Relaxed structures: Sc3InO

One point defect at a time was put into Sc3InO: O vacancy; In vacancy. The perfect cell has 35 atoms. Its lattice was held, and the atoms relaxed.

A neutral O vacancy in Sc3InO (Pm-3m), 35-atom cell, relaxed in r2SCAN:
{"group": "R-3", "cell": {"a": 16.59, "c": 7.68}, "sites": [["In", "3a", 0, 0, 0], ["In", "18f", 0.0476, 0.2379, 0.6664], ["O", "18f", 0.0484, 0.2396, 0.1641], ["Sc", "9e", 0, 0.5, 0], ["Sc", "18f", 0.0241, 0.1198, 0.333], ["Sc", "18f", 0.0244, 0.6193, 0.3345], ["Sc", "18f", 0.0713, 0.8568, 0.9998]]}

A neutral O vacancy in Sc3InO (Pm-3m), 35-atom cell, relaxed in PBEsol:
{"group": "R-3", "cell": {"a": 16.436, "c": 7.608}, "sites": [["In", "3a", 0, 0, 0], ["In", "18f", 0.0476, 0.2381, 0.6666], ["O", "18f", 0.0483, 0.2394, 0.1646], ["Sc", "9e", 0, 0.5, 0], ["Sc", "18f", 0.0242, 0.12, 0.3327], ["Sc", "18f", 0.0243, 0.6192, 0.3342], ["Sc", "18f", 0.0713, 0.8569, 0.9998]]}

A neutral In vacancy in Sc3InO (Pm-3m), 35-atom cell, relaxed in r2SCAN:
{"group": "R-3", "cell": {"a": 16.59, "c": 7.68}, "sites": [["In", "18f", 0.0476, 0.2376, 0.667], ["O", "3b", 0, 0, 0.5], ["O", "18f", 0.0474, 0.2365, 0.1654], ["Sc", "9e", 0, 0.5, 0], ["Sc", "18f", 0.0239, 0.6195, 0.3327], ["Sc", "18f", 0.0239, 0.1191, 0.3333], ["Sc", "18f", 0.0716, 0.8568, 0.9997]]}

A neutral In vacancy in Sc3InO (Pm-3m), 35-atom cell, relaxed in PBEsol:
{"group": "R-3", "cell": {"a": 16.436, "c": 7.608}, "sites": [["In", "18f", 0.0477, 0.2377, 0.667], ["O", "3b", 0, 0, 0.5], ["O", "18f", 0.0474, 0.2368, 0.1655], ["Sc", "9e", 0, 0.5, 0], ["Sc", "18f", 0.0239, 0.6194, 0.333], ["Sc", "18f", 0.0239, 0.1191, 0.3335], ["Sc", "18f", 0.0716, 0.8568, 0.9999]]}
